Relaxed crystal structures

LiSO3F (C2/m), relaxed in r2SCAN:
{"group": "C2/m", "cell": {"a": 8.558, "b": 7.52, "c": 4.849, "beta": 92.93}, "sites": [["Li", "4g", 0, 0.1929, 0], ["S", "4i", 0.2936, 0, 0.2767], ["O", "4i", 0.1298, 0, 0.1786], ["O", "8j", 0.3747, 0.1625, 0.2231], ["F", "4i", 0.2832, 0, 0.5995]]}

Li2SO4 (Cmcm), relaxed in r2SCAN:
{"group": "Cmcm", "cell": {"a": 5.484, "b": 8.123, "c": 6.1}, "sites": [["Li", "4a", 0, 0, 0], ["Li", "4c", 0, 0.6728, 0.25], ["S", "4c", 0, 0.3533, 0.25], ["O", "8f", 0, 0.2485, 0.0535], ["O", "8g", 0.2181, 0.4631, 0.25]]}

LiBeOF (P-3m1), relaxed in r2SCAN:
{"group": "P-3m1", "cell": {"a": 2.713, "c": 9.259}, "sites": [["Li", "1a", 0, 0, 0], ["Li", "1b", 0, 0, 0.5], ["O", "2d", "1/3", "2/3", 0.1491], ["Be", "2d", "2/3", "1/3", 0.2102], ["F", "2d", "2/3", "1/3", 0.3786]]}

Li3Be2O2F3 (P-3m1), relaxed in r2SCAN:
{"group": "P-3m1", "cell": {"a": 2.736, "c": 22.887}, "sites": [["Li", "1a", 0, 0, 0], ["O", "2d", "1/3", "2/3", 0.0602], ["Be", "2d", "2/3", "1/3", 0.0853], ["O", "2d", "2/3", "1/3", 0.1567], ["Be", "2d", "1/3", "2/3", 0.1793], ["F", "2d", "1/3", "2/3", 0.2475], ["Li", "2d", "2/3", "1/3", 0.2961], ["F", "2c", 0, 0, 0.3472], ["Li", "2d", "1/3", "2/3", 0.3982], ["F", "2d", "2/3", "1/3", 0.4491], ["Li", "1b", 0, 0, 0.5]]}

LiBe3O3F (R-3m), relaxed in r2SCAN:
{"group": "R-3m", "cell": {"a": 2.701, "c": 53.942}, "sites": [["Li", "3a", 0, 0, 0], ["Li", "3b", 0, 0, 0.5], ["O", "6c", 0, 0, 0.3589], ["Be", "6c", 0, 0, 0.7029], ["O", "6c", 0, 0, 0.7333], ["Be", "6c", 0, 0, 0.41], ["O", "6c", 0, 0, 0.4404], ["Be", "6c", 0, 0, 0.7835], ["F", "6c", 0, 0, 0.8125]]}

LiBe3O2F3 (I-4m2), relaxed in r2SCAN:
{"group": "I-4m2", "cell": {"a": 2.694, "c": 20.006}, "sites": [["Be", "2a", 0, 0, 0], ["Be", "4e", 0, 0, 0.5944], ["O", "4f", 0, 0.5, 0.0473], ["F", "4f", 0, 0.5, 0.8653], ["F", "2c", 0, 0.5, 0.25], ["Li", "2d", 0, 0.5, 0.75]]}
